Relaxed structures: F-43m CuBr(110) on P63/mmc MgMoN2(10-12)

3 cells of CuBr(110) on 2 of MgMoN2(10-12), with [001] along [1-210]; the film is strained by +3.4% and −2.4% in the plane and −1.0% along its normal. The learned potential PET-MAD placed the film on the substrate, for up to three pairs of terminations. DFT then relaxed up to 6 Å on each side of the interface, with the rest of the substrate held and the rest of the film rigid, and the same atoms of each slab alone.

The interface (36 Br, 36 Cu, 40 Mg, 40 Mo and 80 N atoms), relaxed in r2SCAN+rVV10:
232
Lattice="5.8126 0 0 0 11.6483 0 0 0 60.48" pbc="T T F"
N 1.452 8.853 7.311
N 4.358 8.853 7.311
N 0 0.19 8.289
N 2.906 0.19 8.289
Mo 1.456 10.308 8.301
Mo 4.362 10.308 8.301
Mg 0 7.703 8.375
Mg 2.906 7.703 8.375
Mg 1.454 1.771 8.461
Mg 4.36 1.771 8.461
N 0.001 3.385 8.653
N 2.908 3.385 8.653
Mo 1.46 4.795 9.074
Mo 4.366 4.795 9.074
N 0 9.605 9.626
N 2.907 9.605 9.626
N 1.455 6.783 9.78
N 4.362 6.783 9.78
Mo 0.002 11.52 10.52
Mo 2.908 11.52 10.52
N 1.455 1.378 10.651
N 4.362 1.378 10.651
Mg 0.003 2.894 10.817
Mg 2.909 2.894 10.817
Mg 1.454 8.72 10.835
Mg 4.361 8.72 10.835
N 1.455 4.501 11.005
N 4.361 4.501 11.005
Mo 0.002 6.049 11.178
Mo 2.908 6.049 11.178
N 1.453 10.711 11.802
N 4.359 10.711 11.802
N 0.001 7.923 12.158
N 2.908 7.923 12.158
Mo 1.453 0.941 12.718
Mo 4.359 0.941 12.718
N 0 2.469 12.907
N 2.906 2.469 12.907
Mg 1.453 4.035 13.087
Mg 4.359 4.035 13.087
Mg 0 9.859 13.087
Mg 2.906 9.859 13.087
N 0 5.6 13.267
N 2.906 5.6 13.267
Mo 1.453 7.128 13.465
Mo 4.359 7.128 13.465
N 0 0.138 14.024
N 2.906 0.138 14.024
N 1.453 9.018 14.42
N 4.359 9.018 14.42
Mo 0 2.029 14.979
Mo 2.906 2.029 14.979
N 1.453 3.557 15.177
N 4.359 3.557 15.177
Mg 0 5.122 15.357
Mg 2.906 5.122 15.357
Mg 1.453 10.946 15.357
Mg 4.359 10.946 15.357
N 1.453 6.688 15.537
N 4.359 6.688 15.537
Mo 0 8.216 15.735
Mo 2.906 8.216 15.735
N 1.453 1.226 16.294
N 4.359 1.226 16.294
N 0 10.106 16.69
N 2.906 10.106 16.69
Mo 1.453 3.116 17.248
Mo 4.359 3.116 17.248
N 0 4.644 17.446
N 2.906 4.644 17.446
Mg 0 0.386 17.627
Mg 2.906 0.386 17.627
Mg 1.453 6.21 17.627
Mg 4.359 6.21 17.627
N 0 7.775 17.807
N 2.906 7.775 17.807
Mo 1.453 9.303 18.005
Mo 4.359 9.303 18.005
N 0 2.314 18.563
N 2.906 2.314 18.563
N 1.453 11.194 18.96
N 4.359 11.194 18.96
Mo 0 4.204 19.518
Mo 2.906 4.204 19.518
N 1.453 5.732 19.716
N 4.359 5.732 19.716
Mg 1.453 1.473 19.896
Mg 4.359 1.473 19.896
Mg 0 7.298 19.896
Mg 2.906 7.298 19.896
N 1.453 8.863 20.077
N 4.359 8.863 20.077
Mo 0 10.391 20.275
Mo 2.906 10.391 20.275
N 1.453 3.401 20.833
N 4.359 3.401 20.833
N 0 0.633 21.229
N 2.906 0.633 21.229
Mo 1.453 5.292 21.788
Mo 4.359 5.292 21.788
N 0 6.82 21.986
N 2.906 6.82 21.986
Mg 0 2.561 22.166
Mg 2.906 2.561 22.166
Mg 1.453 8.385 22.166
Mg 4.359 8.385 22.166
N 0 9.951 22.346
N 2.906 9.951 22.346
Mo 1.453 11.479 22.544
Mo 4.359 11.479 22.544
N 0 4.489 23.103
N 2.906 4.489 23.103
N 1.453 1.721 23.499
N 4.359 1.721 23.499
Mo 0 6.38 24.058
Mo 2.906 6.38 24.058
N 1.453 7.908 24.256
N 4.359 7.908 24.256
Mg 1.453 3.649 24.436
Mg 4.359 3.649 24.436
Mg 0 9.473 24.436
Mg 2.906 9.473 24.436
N 1.454 11.042 24.61
N 4.36 11.043 24.613
Mo 0.001 0.919 24.806
Mo 2.907 0.918 24.805
N 1.456 5.588 25.375
N 4.361 5.592 25.376
N 0.003 2.807 25.751
N 2.906 2.803 25.752
Mo 1.459 7.478 26.333
Mo 4.362 7.471 26.344
N 2.928 9.015 26.518
N 5.799 9.018 26.51
Mg 0.009 4.768 26.717
Mg 2.912 4.765 26.711
Mg 1.454 10.61 26.712
Mg 4.363 10.609 26.733
N 0.003 0.483 26.883
N 2.909 0.486 26.88
Mo 1.453 2 27.061
Mo 4.364 1.989 27.052
N 0.025 6.73 27.693
N 2.899 6.711 27.718
N 1.458 3.895 27.994
N 4.375 3.893 27.977
Mo 2.887 8.646 28.515
Mo 0.047 8.653 28.489
N 1.453 10.105 28.774
N 4.341 10.11 28.89
Mg 2.884 0.052 29.071
N 1.457 1.641 29.149
Mg 1.481 5.797 29.093
Mg 4.388 5.963 29.108
Mg 0.028 0.035 29.165
N 4.363 1.595 29.154
Mo 2.947 3.128 29.242
Mo 5.767 3.092 29.286
N 0.017 4.909 30.164
N 2.977 4.724 30.28
Cu 4.317 9.357 30.701
Br 1.438 7.734 30.855
Cu 1.516 4.206 31.354
Cu 4.503 4.824 31.496
Br 0.314 10.794 31.734
Br 0.046 2.517 32.016
Br 3.487 9.086 33.203
Cu 1.885 7.218 33.289
Br 3.062 1.347 33.513
Br 3.28 5.228 33.505
Cu 5.372 0.591 33.564
Cu 1.929 10.903 33.694
Cu 4.412 2.208 35.278
Br 0.493 7.157 35.279
Cu 4.732 9.013 35.296
Br 0.629 3.358 35.357
Cu 4.798 5.058 35.37
Br 0.347 10.999 35.533
Cu 1.926 3.343 37.348
Cu 1.926 7.226 37.348
Cu 1.926 11.109 37.348
Br 3.4 1.404 37.35
Br 3.4 5.287 37.35
Br 3.4 9.169 37.35
Cu 4.833 1.402 39.316
Br 0.494 3.345 39.318
Cu 4.833 5.285 39.316
Br 0.494 7.228 39.318
Cu 4.833 9.168 39.316
Br 0.494 11.111 39.318
Br 3.4 1.404 41.286
Cu 1.926 3.343 41.284
Br 3.4 5.287 41.286
Cu 1.926 7.226 41.284
Br 3.4 9.169 41.286
Cu 1.926 11.109 41.284
Cu 4.833 1.402 43.252
Br 0.494 3.345 43.254
Cu 4.833 5.285 43.252
Br 0.494 7.228 43.254
Cu 4.833 9.168 43.252
Br 0.494 11.111 43.254
Br 3.4 1.404 45.222
Cu 1.926 3.343 45.219
Br 3.4 5.287 45.222
Cu 1.926 7.226 45.219
Br 3.4 9.169 45.222
Cu 1.926 11.109 45.219
Cu 4.833 1.402 47.187
Br 0.494 3.345 47.19
Cu 4.833 5.285 47.187
Br 0.494 7.228 47.19
Cu 4.833 9.168 47.187
Br 0.494 11.111 47.19
Br 3.232 1.415 49.006
Br 3.232 5.297 49.006
Br 3.232 9.18 49.006
Cu 1.787 3.351 49.404
Cu 1.787 7.234 49.404
Cu 1.787 11.117 49.404
Br 0.111 3.383 51.095
Br 0.111 7.266 51.095
Br 0.111 11.149 51.095
Cu 4.259 1.448 51.186
Cu 4.259 5.331 51.186
Cu 4.259 9.213 51.186
Cu 2.431 3.358 51.924
Cu 2.431 7.241 51.924
Cu 2.431 11.124 51.924
Br 3.057 1.419 53.215
Br 3.057 5.302 53.215
Br 3.057 9.184 53.215

The strained slab of F-43m CuBr(110) alone (36 Br and 36 Cu atoms), relaxed in r2SCAN+rVV10:
72
Lattice="5.8126 0 0 0 11.6483 0 0 0 35.84" pbc="T T F"
Br 0.247 3.454 6.941
Br 0.23 11.252 6.991
Br 0.167 7.287 7.132
Cu 5.214 5.272 8.234
Cu 5.354 1.544 8.257
Cu 5.451 9.318 8.304
Cu 1.3 3.566 9.037
Cu 1.529 7.641 9.036
Cu 1.37 11.4 9.047
Br 3.065 1.64 9.133
Br 3.129 9.472 9.139
Br 3.008 5.495 9.163
Cu 4.764 1.5 10.792
Cu 4.733 5.38 10.801
Cu 4.793 9.238 10.829
Br 0.366 3.463 11.235
Br 0.401 7.322 11.193
Br 0.384 11.233 11.229
Br 3.462 1.508 13.035
Cu 1.988 3.448 13.032
Br 3.462 5.391 13.035
Cu 1.988 7.331 13.032
Br 3.462 9.274 13.035
Cu 1.988 11.214 13.032
Cu 4.894 1.507 15
Br 0.555 3.45 15.003
Cu 4.894 5.389 15
Br 0.555 7.333 15.003
Cu 4.894 9.272 15
Br 0.555 11.216 15.003
Br 3.462 1.508 16.971
Cu 1.988 3.448 16.968
Br 3.462 5.391 16.971
Cu 1.988 7.331 16.968
Br 3.462 9.274 16.971
Cu 1.988 11.214 16.968
Cu 4.894 1.507 18.936
Br 0.555 3.45 18.939
Cu 4.894 5.389 18.936
Br 0.555 7.333 18.939
Cu 4.894 9.272 18.936
Br 0.555 11.216 18.939
Br 3.462 1.508 20.907
Cu 1.988 3.448 20.904
Br 3.462 5.391 20.907
Cu 1.988 7.331 20.904
Br 3.462 9.274 20.907
Cu 1.988 11.214 20.904
Cu 4.894 1.507 22.872
Br 0.555 3.45 22.875
Cu 4.894 5.389 22.872
Br 0.555 7.333 22.875
Cu 4.894 9.272 22.872
Br 0.555 11.216 22.875
Br 3.293 1.519 24.69
Br 3.293 5.402 24.69
Br 3.293 9.285 24.69
Cu 1.848 3.456 25.088
Cu 1.848 7.339 25.088
Cu 1.848 11.221 25.088
Br 0.172 3.488 26.78
Br 0.172 7.371 26.78
Br 0.172 11.254 26.78
Cu 4.32 1.553 26.87
Cu 4.32 5.435 26.87
Cu 4.32 9.318 26.87
Cu 2.492 3.463 27.609
Cu 2.492 7.345 27.609
Cu 2.492 11.228 27.609
Br 3.118 1.523 28.899
Br 3.118 5.406 28.899
Br 3.118 9.289 28.899
